Relaxed structures: amorphous SiO2/HfO2 with an oxide layer of 50% Al and 50% Ce

Each slab has the added oxide between SiO2 below and HfO2 above. Learned potentials melted, quenched and relaxed it. DFT then relaxed only its middle, for up to 12 steps.

A slab (Al4Ce4Hf24O110Si24), relaxed in r2SCAN:
166
Lattice="10.5 0 0 0 10.5 0 0 0 29" pbc="T T F"
O 4.05 3.231 5.258
O 6.595 4.036 5.33
O 1.349 4.02 5.51
O 7.47 6.649 5.521
O 6.12 1.372 5.667
O 3.249 5.728 5.741
O 5.039 7.69 5.676
Si 5.555 2.891 5.843
O 9.084 4.483 5.929
O 6.96 9.418 5.878
Si 2.902 4.169 5.99
Si 7.578 5.099 6.095
Si 6.583 7.89 6.157
O 8.576 0.774 6.349
Si 0.034 3.964 6.495
Si 3.808 7.034 6.505
Si 7.029 0.372 6.603
O 2.605 8.134 6.614
O 0.534 10.145 6.847
O 0.008 2.388 6.882
Si 9.966 0.881 7.159
O 5.448 2.96 7.449
Si 1.488 8.949 7.5
O 2.979 3.756 7.582
O 6.995 5.216 7.63
O 0.316 5.029 7.686
O 6.71 7.757 7.781
O 4.504 6.445 7.879
O 0.514 7.755 8.056
O 6.599 0.377 8.228
Si 6.077 6.374 8.348
Si 4.164 3.02 8.406
O 2.411 9.719 8.586
O 9.461 0.794 8.689
Si 0.559 6.25 8.697
O 3.743 1.508 8.814
Si 7.928 0.359 9.219
O 2.043 5.949 9.37
Si 3.037 0.307 9.587
O 4.173 4.054 9.685
O 8.027 9.298 9.66
O 9.924 6.035 9.857
O 6.24 6.347 9.961
O 1.755 0.94 10.341
Si 3.071 5.116 10.359
O 7.669 1.262 10.549
O 10.485 9.354 10.483
O 4.04 10.139 10.61
Si 8.992 8.878 10.868
Si 0.664 0.178 11.205
O 3.979 6.22 11.173
Si 5.53 6.627 11.417
O 2.227 4.307 11.476
Si 9.558 6.091 11.452
O 8.622 7.449 11.48
O 10.088 1.328 11.563
Si 8.559 0.996 11.892
O 5.623 8.203 11.911
Al 4.732 9.734 12.085
O 8.579 9.845 12.146
O 8.779 4.901 12.231
O 0.405 6.367 12.291
O 1.25 10.001 12.514
O 6.094 0.175 12.738
O 6.25 5.883 12.664
O 8.074 1.609 13.257
Ce 1.323 4.776 13.356
Al 7.436 4.803 13.385
O 3.648 9.6 13.485
Si 6.455 1.55 13.734
O 6.514 3.292 13.666
O 0.951 2.72 13.85
Ce 7.159 8.72 13.782
Si 2.052 9.56 13.807
O 4.823 1.752 14.072
O 8.838 7.761 14.328
O 1.577 8.078 14.264
O 3.273 5.438 14.36
O 1.783 0.335 14.832
O 6.781 0.485 15.132
Si 1.464 1.937 15.135
Ce 4.77 3.902 15.132
O 10.279 5.265 15.116
O 5.553 7.89 15.058
O 7.532 5.227 15.203
Hf 0.024 7.392 15.449
O 2.962 2.454 15.605
Ce 4.154 0.433 15.696
Hf 3.577 7.073 15.651
O 3.134 9.054 16.087
Al 8.996 4.946 16.262
O 5.005 5.77 16.292
O 7.546 8.896 16.345
O 1.711 6.424 16.376
O 0.59 2.061 16.467
O 5.754 2.632 16.501
Hf 6.809 6.923 16.504
O 0.288 8.856 16.658
Si 7.076 10.392 16.686
O 8.941 6.606 17.07
O 5.593 10.432 17.368
O 8.055 0.807 17.599
O 8.686 3.858 17.605
O 3.056 0.521 17.73
O 3.461 7.383 17.821
Hf 1.888 9.126 17.847
O 2.685 3.901 17.999
Hf 6.955 2.864 18.127
Hf 1.621 2.05 18.206
Hf 1.927 5.844 18.303
O 6.336 7.128 18.325
O 5.892 4.44 18.616
O 0.708 0.132 18.654
O 0.912 7.6 18.893
O 0.2 5.206 18.973
Hf 9.45 7.148 19.176
Hf 4.503 0.295 19.313
Hf 9.38 0.551 19.26
O 5.502 2.033 19.31
O 0.061 2.469 19.291
Hf 4.239 3.755 19.37
Hf 4.739 7.613 19.403
Al 9.48 3.952 19.474
O 8.79 9.1 19.601
O 3.105 9.162 19.698
O 5.67 9.285 19.745
O 3.02 2.053 19.82
O 8.208 2.324 19.769
O 8.424 5.538 19.834
O 3.371 5.68 19.797
O 4.297 0.395 21.429
O 9.546 0.396 21.422
O 4.294 3.892 21.43
O 9.544 3.893 21.424
O 4.292 7.39 21.423
O 9.542 7.391 21.418
O 1.767 0.395 21.623
O 7.014 0.391 21.62
O 1.764 3.893 21.624
O 7.013 3.89 21.622
O 1.761 7.393 21.613
O 7.012 7.391 21.612
Hf 2.881 2.144 21.914
Hf 8.13 2.141 21.907
Hf 2.878 5.644 21.907
Hf 8.128 5.642 21.901
Hf 2.878 9.142 21.905
Hf 8.128 9.141 21.899
Hf 0.292 0.391 23.01
Hf 5.543 0.389 23.014
Hf 0.289 3.892 23.013
Hf 5.542 3.89 23.015
Hf 0.289 7.392 23.005
Hf 5.541 7.389 23.007
O 1.435 2.143 23.437
O 4.244 2.145 23.393
O 6.687 2.139 23.433
O 9.492 2.144 23.384
O 1.434 5.645 23.431
O 4.242 5.645 23.385
O 6.686 5.643 23.429
O 9.491 5.647 23.38
O 1.436 9.139 23.429
O 4.244 9.14 23.38
O 6.688 9.137 23.429
O 9.493 9.143 23.375

A slab (Al4Ce4Hf24O110Si24), relaxed in r2SCAN:
166
Lattice="10.5 0 0 0 10.5 0 0 0 29" pbc="T T F"
O 5.556 5.339 5.32
O 2.915 6.08 5.347
O 4.749 7.971 5.441
O 3.831 10.454 5.36
O 6.627 9.704 5.463
O 1.243 9.675 5.594
Si 4.431 6.442 5.826
O 7.293 3.114 5.872
O 9.223 9.119 5.862
Si 5.069 9.499 5.899
O 1.045 4.351 5.981
O 0.517 7.113 5.979
Si 2.395 0.167 6.158
O 1.891 1.73 6.213
Si 1.555 5.878 6.237
O 9.864 2.401 6.284
Si 6.113 4.17 6.319
Si 0.204 8.68 6.371
Si 7.862 9.688 6.54
Si 0.844 2.901 6.717
Si 8.362 2.306 6.85
O 4.822 3.277 6.791
O 8.015 0.734 7.029
O 4.457 6.346 7.44
O 5.171 9.845 7.498
O 2.683 10.059 7.644
O 6.718 4.893 7.657
O 1.917 5.953 7.818
O 7.599 8.615 7.755
O 0.293 8.938 7.978
O 8.348 3.036 8.321
O 0.941 3.118 8.331
Si 4.509 2.993 8.37
Si 3.371 5.82 8.502
Si 4.021 10.445 8.48
O 3.85 1.557 8.569
Si 7.117 3.914 8.901
O 3.652 4.265 8.92
O 5.905 2.893 9.215
Si 7.886 8.384 9.317
O 9.815 1.3 9.409
O 9.29 7.586 9.533
Si 0.155 8.454 9.529
Si 0.502 2.361 9.695
O 3.47 6.515 9.939
O 6.792 7.417 9.975
O 4.282 9.891 9.968
O 8.022 9.865 9.988
O 7.303 4.8 10.231
O 1.356 7.669 10.17
Si 9.301 0.22 10.537
O 1.671 1.526 10.459
O 0.015 9.659 10.597
O 0.044 3.545 10.705
Si 2.326 6.788 11.048
Si 6.878 6.204 11.054
O 6.112 0.857 11.439
Si 4.799 10.455 11.426
O 1.493 5.552 11.633
O 5.351 6.354 11.732
O 9.014 1.051 11.881
Si 2.165 1.557 12.027
Si 0.855 4.125 11.989
O 3.62 0.863 12.058
Ce 7.364 2.48 12.117
O 7.782 6.237 12.339
O 3.049 7.515 12.323
O 2.113 3.165 12.377
O 5.074 9.112 12.353
O 6.197 3.982 12.647
Si 4.666 7.551 12.604
O 10.197 4.044 13.146
O 1.299 0.866 13.165
Hf 6.533 5.507 13.953
O 5.163 7.2 14.12
O 7.881 2.291 14.237
O 7.516 9.042 14.238
O 10.233 9.825 14.185
Si 9.858 4.905 14.533
Hf 1.714 9.727 14.648
O 8.368 5.468 14.672
O 0.6 5.896 14.681
Ce 10.07 1.598 14.853
O 3.639 10.155 14.94
O 5.857 4.174 15.214
Al 8.951 9.24 15.196
Ce 5.809 9.504 15.162
Al 6.609 2.616 15.522
O 5.678 1.105 15.624
O 9.878 3.745 15.689
O 9.614 7.83 15.948
O 1.25 0.521 16.045
O 1.948 8.15 16.03
O 8.777 0.355 16.055
Al 0.683 6.864 16.102
Ce 3.466 0.944 16.915
O 7.403 2.791 17.091
O 7.129 8.866 17.062
O 2.217 2.78 17.267
O 2.234 5.871 17.289
O 4.529 9.316 17.297
O 10.215 5.98 17.427
O 4.77 2.651 17.492
O 7.666 5.873 17.503
O 4.784 5.961 17.504
O 9.911 2.208 17.628
Hf 3.517 7.556 17.639
Hf 8.823 4.147 17.672
Hf 8.71 7.629 17.836
Al 9.013 0.64 17.907
Hf 3.535 4.26 17.875
O 9.756 9.495 17.897
O 2.066 0.557 18.734
O 7.414 0.627 18.712
Hf 6.086 9.41 18.843
Hf 0.964 2.389 18.924
Hf 6.232 2.368 18.893
O 2.036 7.821 18.943
Hf 0.963 5.901 19.028
Hf 6.259 5.879 18.989
Hf 0.821 9.493 19.081
O 7.395 4.079 19.23
O 2.144 4.209 19.339
O 10.114 4.202 19.329
O 7.271 7.709 19.313
O 4.952 0.665 19.356
O 4.731 7.72 19.365
O 10.125 0.74 19.535
O 4.848 4.234 19.458
O 10.074 7.556 19.474
O 0.745 2.429 21.094
O 5.995 2.429 21.092
O 0.747 5.929 21.096
O 5.997 5.93 21.094
O 0.749 9.424 21.099
O 5.997 9.427 21.095
O 3.469 2.437 21.288
O 8.718 2.428 21.286
O 3.467 5.939 21.29
O 8.719 5.932 21.29
O 3.469 9.434 21.289
O 8.721 9.428 21.289
Hf 4.584 0.685 21.575
Hf 9.835 0.679 21.576
Hf 4.584 4.188 21.576
Hf 9.834 4.18 21.576
Hf 4.586 7.686 21.578
Hf 9.838 7.68 21.581
Hf 1.998 2.435 22.678
Hf 7.246 2.428 22.676
Hf 1.998 5.936 22.682
Hf 7.249 5.929 22.679
Hf 2.001 9.433 22.683
Hf 7.25 9.428 22.679
O 5.952 4.183 23.05
O 0.703 0.685 23.051
O 3.145 0.686 23.1
O 5.951 0.683 23.05
O 8.394 0.679 23.101
O 0.702 4.185 23.052
O 3.145 4.187 23.102
O 8.394 4.177 23.099
O 0.707 7.68 23.057
O 3.15 7.687 23.109
O 5.957 7.681 23.052
O 8.399 7.681 23.107

A slab (Al4Ce4Hf24O110Si24), relaxed in r2SCAN:
166
Lattice="10.5 0 0 0 10.5 0 0 0 29" pbc="T T F"
O 7.792 6.409 5.338
O 5.131 6.697 5.446
O 9.318 0.576 5.452
O 4.4 3.028 5.528
O 6.5 4.325 5.491
O 0.735 9.336 5.476
O 9.634 3.344 5.622
O 1.735 3.892 5.713
O 2.828 7.731 5.735
O 7.236 1.981 5.777
O 10.344 5.91 5.829
Si 6.416 5.857 5.913
Si 8.843 1.992 6.112
Si 5.953 2.95 6.093
O 9.013 8.357 6.092
Si 0.259 4.372 6.232
Si 9.833 9.723 6.188
Si 9.035 6.769 6.294
Si 2.049 9.017 6.333
Si 3.193 3.701 6.441
O 2.794 10.474 6.441
Si 3.943 6.858 6.549
O 3.531 5.275 6.922
O 6.294 5.914 7.542
O 3.059 2.506 7.564
O 9.304 1.963 7.681
O 5.747 2.725 7.682
Si 2.815 0.906 7.793
O 4.352 7.884 7.785
O 1.593 8.544 7.816
O 9.842 10.011 7.788
O 0.318 4.396 7.86
O 8.743 6.346 7.866
Si 10.226 0.905 8.515
O 1.346 0.961 8.484
Si 7.461 5.685 8.644
O 3.918 0.04 8.678
O 7.516 4.09 8.961
Si 6.113 3.303 9.111
Si 4.176 8.896 9.058
Si 0.802 5.142 9.242
O 4.887 4.304 9.301
O 0.69 6.746 9.269
Si 1.365 8.19 9.386
O 2.368 4.883 9.508
O 2.897 8.374 9.937
O 6.914 6.326 10.02
O 5.508 8.884 9.958
O 9.891 0.902 10.08
Si 3.673 4.499 10.345
O 6.206 2.329 10.415
O 0.382 9.03 10.385
O 10.432 4.65 10.512
O 3.389 3.068 11.034
Si 0.267 10.487 11.114
O 4.358 5.664 11.244
Si 5.985 5.932 11.329
O 1.788 0.413 11.425
Si 5.99 8.84 11.54
Ce 3.717 1.139 11.726
Si 6.677 2.911 11.909
O 6.642 4.538 11.903
O 7.363 9.534 11.906
O 0.26 2.644 12.101
Si 0.206 4.289 12.07
O 6.015 7.314 12.146
O 8.105 2.255 12.231
O 4.746 9.644 12.274
O 9.919 0.249 12.534
O 1.625 4.832 12.643
Si 9.552 1.858 12.828
O 5.561 2.317 12.902
O 9.555 4.68 13.116
O 3.724 0.803 13.961
O 3.254 3.329 14.074
Ce 8.078 9.523 14.108
Al 4.61 9.747 14.098
Si 2.177 4.511 14.175
O 9.573 2.154 14.421
Al 4.605 2.314 14.407
O 7.939 7.474 14.472
O 6.199 10.146 14.64
Al 9.711 3.99 14.717
O 3.926 8.315 14.66
O 2.681 5.818 14.898
O 0.956 3.859 15.097
O 5.594 5.517 15.657
O 5.393 2.55 15.888
O 8.727 4.75 15.907
Hf 4.048 6.876 15.907
Ce 1.24 1.382 15.977
Hf 7.338 6.477 16.019
O 9.019 9.894 15.953
O 2.297 10.265 16.175
O 5.742 7.821 16.858
Ce 5.489 3.879 17.42
O 2.934 2.38 17.476
O 0.359 0.229 17.638
O 0.202 2.79 17.627
O 3.561 5.15 17.574
O 8.126 7.552 17.561
O 3.23 7.721 17.592
O 7.534 2.658 17.715
O 7.22 5.23 17.79
O 0.237 5.335 17.775
O 0.304 8.208 17.858
Hf 9.047 9.361 17.881
Hf 8.989 4.171 18.009
Hf 1.856 4.176 18.106
Al 5.528 9.127 18.083
Hf 2.014 9.332 18.086
O 6.952 10.18 18.235
O 4.125 10.219 18.33
Hf 3.554 1.439 19.21
Hf 7.357 1.43 19.228
Hf 0.208 1.487 19.297
Hf 3.712 6.592 19.283
Hf 7.235 6.674 19.291
Hf 0.179 6.768 19.287
O 9.077 0.308 19.395
O 5.423 5.542 19.437
O 5.421 2.337 19.458
O 8.959 5.537 19.549
O 1.912 0.297 19.557
O 1.976 5.548 19.59
O 5.518 8.123 19.602
O 9.046 2.837 19.73
O 1.936 2.884 19.739
O 2.02 8.085 19.779
O 8.973 8.099 19.784
O 0.228 1.678 21.392
O 3.725 1.679 21.392
O 7.226 1.68 21.394
O 0.228 6.929 21.384
O 3.729 6.93 21.384
O 7.23 6.93 21.386
O 0.228 4.205 21.582
O 3.725 4.205 21.579
O 7.227 4.206 21.581
O 0.228 9.457 21.582
O 3.733 9.458 21.581
O 7.231 9.459 21.578
Hf 1.976 3.088 21.874
Hf 5.476 3.091 21.871
Hf 8.976 3.09 21.873
Hf 1.98 8.342 21.864
Hf 5.481 8.342 21.865
Hf 8.978 8.341 21.867
Hf 0.229 0.425 22.976
Hf 3.731 0.425 22.975
Hf 7.23 0.426 22.975
Hf 0.229 5.677 22.969
Hf 3.727 5.678 22.967
Hf 7.228 5.678 22.969
O 5.473 1.722 23.348
O 8.98 1.72 23.348
O 1.977 6.97 23.337
O 5.478 6.973 23.339
O 8.981 6.971 23.341
O 1.976 1.718 23.35
O 1.978 4.528 23.399
O 5.476 4.532 23.393
O 8.977 4.53 23.396
O 1.981 9.776 23.395
O 5.483 9.779 23.397
O 8.976 9.777 23.4

A slab (Al4Ce4Hf24O110Si24), relaxed in r2SCAN:
166
Lattice="10.5 0 0 0 10.5 0 0 0 29" pbc="T T F"
O 3.676 7.601 5.303
O 3.082 10.198 5.436
O 5.307 5.463 5.518
O 2.122 2.226 5.599
O 2.661 4.949 5.593
O 0.123 4.007 5.794
O 5.762 9.239 5.809
Si 3.829 6.07 5.9
O 0.396 0.261 6.027
O 7.292 7.121 6.043
Si 4.127 9.036 5.982
O 7.866 4.524 6.052
O 8.358 9.813 6.106
Si 1.979 0.696 6.175
O 8.884 2.026 6.152
Si 1.704 3.715 6.156
Si 6.698 5.622 6.399
Si 9.169 3.607 6.477
Si 7.172 8.71 6.475
Si 9.377 0.523 6.605
O 3.804 6.419 7.483
O 4.008 9.13 7.598
O 2.336 0.606 7.77
O 1.901 3.538 7.759
O 6.119 5.39 7.951
O 9.402 3.874 8.062
O 7.287 8.563 8.109
O 9.405 0.626 8.232
O 8.967 6.445 8.346
Si 3.455 10.267 8.594
Si 4.685 5.792 8.674
O 3.793 4.46 8.937
Si 9.754 5.168 8.967
O 0.86 5.498 9.019
Si 8.414 7.812 9.02
O 4.608 0.813 9.117
Si 2.102 4.332 9.203
O 9.57 8.874 9.484
Si 9.556 -0.001 9.682
O 1.508 2.965 9.913
O 4.675 6.606 10.031
O 3.068 9.474 9.998
O 0.412 0.486 10.438
O 7.585 7.52 10.386
O 8.223 0.528 10.484
Si 4.396 1.496 10.624
O 9.535 4.638 10.612
O 2.395 5.072 10.756
Si 1.305 1.789 10.915
O 4.637 3.059 10.968
Si 3.525 6.1 11.084
O 2.857 1.248 11.216
O 5.265 8.679 11.281
Si 3.659 8.873 11.381
O 5.65 0.806 11.457
Si 6.731 8.066 11.632
Si 7.199 0.45 11.726
O 2.902 7.465 11.653
O 0.303 2.495 12.035
Si 10.14 4.033 12.03
O 4.372 5.425 12.299
O 7.442 9.426 12.319
Si 4.585 3.787 12.418
O 6.72 6.902 12.695
O 0.721 4.953 12.848
O 3.38 9.547 12.87
O 7.754 1.354 12.964
O 6.005 3.636 13.099
O 8.957 3.897 13.207
O 3.337 3.398 13.38
Al 7.498 2.998 13.557
Al 5.854 6.613 14.114
Ce 2.335 5.108 14.187
Si 3.476 8.699 14.254
Ce 9.064 10.274 14.424
O 2.3 7.604 14.481
O 5.044 8.183 14.502
O 4.59 5.596 14.798
O 9.051 8.144 14.959
O 7.291 3.279 15.332
O 9.182 1.562 15.432
O 0.289 5.928 15.387
O 7.023 6.103 15.375
O 0.737 9.881 15.351
O 7.199 10.366 15.501
O 3.53 9.699 15.562
O 1.197 3.597 15.729
Ce 9.56 4.122 15.705
Hf 0.565 7.854 15.805
O 2.801 1.626 16.065
Al 2.121 0.072 16.223
Hf 5.68 4.655 16.203
Al 8.194 7.184 16.33
Hf 5.564 9.386 16.295
O 3.556 4.207 16.596
Si 2.437 3.04 16.661
Hf 7.506 1.619 16.811
O 6.804 8.007 17.129
O 8.789 5.656 17.207
O 5.769 0.566 17.344
O 1.858 7.755 17.265
O 9.502 8.168 17.347
O 5.975 3.033 17.375
O 8.867 3.008 17.664
O 5.619 5.567 18.032
O 1.911 10.4 17.975
O 4.777 8.901 18.113
O 8.634 0.456 18.2
O 1.925 2.959 18.211
Hf 5.758 7.338 18.933
Hf 8.862 9.115 18.959
Ce 2.099 5.298 19.064
Hf 2.013 8.52 19.055
Hf 5.577 3.447 19.25
Hf 9.056 5.636 19.237
Hf 5.352 0.213 19.298
O 0.452 6.627 19.253
O 4.154 1.862 19.373
O 3.439 7.053 19.409
O 7.777 7.18 19.406
Hf 2.12 1.261 19.452
O 6.828 1.79 19.531
Hf 8.961 2.275 19.537
O 0.227 1.55 19.806
O 10.355 4.16 19.823
O 7.455 4.266 19.826
O 0.188 9.254 19.818
O 6.929 9.457 19.811
O 3.795 4.335 19.884
O 3.441 9.874 19.918
O 1.921 0.426 21.476
O 5.421 0.429 21.471
O 8.912 0.428 21.473
O 1.923 5.678 21.481
O 5.425 5.681 21.482
O 8.914 5.679 21.484
O 1.926 3.149 21.669
O 5.422 3.152 21.675
O 8.921 3.152 21.672
O 1.924 8.399 21.672
O 5.427 8.398 21.675
O 8.923 8.399 21.672
Hf 0.174 4.266 21.961
Hf 3.674 4.265 21.963
Hf 7.172 4.269 21.966
Hf 0.173 9.514 21.957
Hf 3.676 9.513 21.956
Hf 7.174 9.515 21.956
Hf 1.923 1.676 23.059
Hf 5.422 1.675 23.059
Hf 8.92 1.678 23.058
Hf 1.925 6.928 23.064
Hf 5.426 6.928 23.069
Hf 8.923 6.929 23.068
O 0.166 0.381 23.429
O 3.675 0.379 23.429
O 7.168 0.382 23.43
O 0.175 5.632 23.436
O 3.674 5.631 23.438
O 7.171 5.632 23.446
O 0.174 2.822 23.482
O 3.671 2.821 23.488
O 7.172 2.824 23.488
O 0.174 8.074 23.487
O 3.675 8.073 23.486
O 7.176 8.077 23.491

A slab (Al4Ce4Hf24O110Si24), relaxed in r2SCAN:
166
Lattice="10.5 0 0 0 10.5 0 0 0 29" pbc="T T F"
O 2.317 4.683 5.277
O 10.159 4.002 5.439
O 4.77 3.497 5.47
O 4.715 6.122 5.547
O 7.372 3.883 5.829
Si 3.841 4.795 5.869
O 1.594 2.268 6.05
Si 1.159 3.825 6.065
O 6.919 7.622 6.081
O 6.469 1.469 6.302
O 2.811 0.039 6.423
Si 6.066 3.047 6.353
Si 8.874 3.632 6.391
O 8.157 9.908 6.423
Si 5.41 7.195 6.557
O 4.389 8.449 6.625
O 8.982 2.022 6.684
O 9.612 7.793 6.837
Si 7.846 0.887 6.98
Si 8.081 8.376 6.965
Si 2.26 1.358 7.199
Si 3.17 9.232 7.316
O 3.602 4.779 7.468
O 1.856 8.238 7.483
O 1.033 4.197 7.652
O 8.996 4.578 7.713
O 5.712 3.369 7.925
O 3.384 2.216 8.011
Si 0.318 7.854 7.958
O 5.585 6.609 8.072
O 1.217 0.791 8.302
Si 4.162 3.597 8.41
O 7.567 8.204 8.524
O 7.768 0.681 8.565
Si 10.361 4.846 8.566
O 0.245 6.421 8.732
O 3.718 9.927 8.692
O 10.392 9.069 8.934
Si 6.347 7.453 9.245
Si 0.36 0.06 9.49
O 9.714 1.143 9.968
O 4.528 3.461 10.021
O 5.565 8.655 9.955
Si 8.102 0.999 10.076
O 10.308 4.322 10.086
Si 4.518 9.86 10.07
O 5.095 0.84 10.349
O 6.732 6.364 10.339
O 7.207 2.316 10.503
Si 5.529 2.35 10.751
O 1.042 10.28 10.938
O 7.779 10.261 11.081
O 3.547 9.393 11.248
Si 9.933 4.802 11.601
O 8.251 4.806 11.683
Si 7.209 6.107 11.848
O 10.456 6.178 12.166
O 5.56 2.615 12.344
O 2.619 2.489 12.496
O 7.947 7.303 12.546
Si 0.658 10.092 12.511
O 10.204 3.513 12.574
Si 8.2 10.079 12.644
O 5.971 5.489 12.701
O 9.696 9.309 12.697
Si 3.443 9.291 12.829
O 8.458 1.108 13.183
Al 1.023 2.558 13.208
O 1.856 9.206 13.174
Ce 7.746 3.098 13.297
O 0.54 0.917 13.379
O 4.169 7.963 13.414
O 4.283 0.035 13.494
O 7.074 9.52 13.627
Hf 9.528 7.067 13.864
Ce 3.946 2.366 14.01
O 3.757 4.731 14.148
Si 5.293 5.215 14.155
O 8.537 5.442 14.546
Al 5.754 10.204 14.519
O 6.111 3.9 14.665
O 0.62 6.27 14.84
O 6.296 1.302 14.932
O 1.574 2.966 14.855
Si 4.401 7.752 15.02
O 5.406 6.494 15.149
O 8.369 2.842 15.376
O 9.37 8.424 15.363
O 2.97 7.61 15.75
O 4.925 9.141 15.674
Ce 1.982 5.255 15.852
Ce 8.591 0.634 16.048
O 2.698 0.687 16.022
Al 6.384 2.708 16.14
O 4.577 2.652 16.242
Al 1.446 1.929 16.268
Hf 8.643 4.746 16.43
O 7.443 9.561 16.83
O 0.043 4.325 16.888
Hf 2.747 9.335 16.899
O 0.025 1.271 16.992
O 6.892 4.065 17.194
O 8.227 6.473 17.317
O 0.848 9.075 17.32
Hf 9.215 8.268 17.358
O 7.23 1.616 17.455
O 2.071 2.946 17.621
O 2.319 5.932 17.737
Hf 3.858 1.979 17.932
O 4.947 0.214 18.35
O 9.13 10.228 18.436
O 2.545 0.333 18.603
O 3.294 8.293 18.625
O 10.223 6.985 18.726
Hf 0.402 3.643 18.826
O 8.944 4.205 18.932
Hf 7.011 10.208 18.882
Hf 0.497 0.039 18.973
O 4.917 3.136 18.968
O 7.909 8.231 19.087
Hf 6.91 3.335 19.152
Hf 1.646 6.965 19.266
Hf 8.289 6.377 19.498
O 0.571 1.848 19.8
Hf 3.921 9.749 19.817
O 1.117 5.099 19.93
O 6.667 5.232 19.886
O 5.741 8.957 19.944
O 6.765 1.475 19.952
O 1.118 8.87 19.974
O 2.461 3.413 21.544
O 7.712 3.411 21.547
O 2.456 6.921 21.541
O 7.708 6.91 21.546
O 2.463 10.412 21.539
O 7.714 10.405 21.547
O 5.188 3.412 21.741
O 10.436 3.414 21.735
O 5.183 6.912 21.738
O 10.432 6.914 21.735
O 5.188 10.412 21.74
O 10.437 10.413 21.734
Hf 1.053 1.663 22.024
Hf 6.303 1.661 22.033
Hf 1.05 5.165 22.026
Hf 6.3 5.164 22.031
Hf 1.052 8.664 22.023
Hf 6.302 8.662 22.031
Hf 3.716 3.411 23.128
Hf 8.968 3.411 23.128
Hf 3.713 6.913 23.126
Hf 8.966 6.912 23.127
Hf 3.716 10.41 23.125
Hf 8.971 10.409 23.127
O 2.424 1.664 23.496
O 7.677 1.663 23.502
O 10.117 1.66 23.548
O 2.421 5.167 23.497
O 7.674 5.164 23.501
O 2.424 8.668 23.497
O 7.674 8.661 23.504
O 4.865 1.661 23.553
O 4.862 5.162 23.554
O 10.115 5.162 23.55
O 4.864 8.66 23.553
O 10.117 8.662 23.55
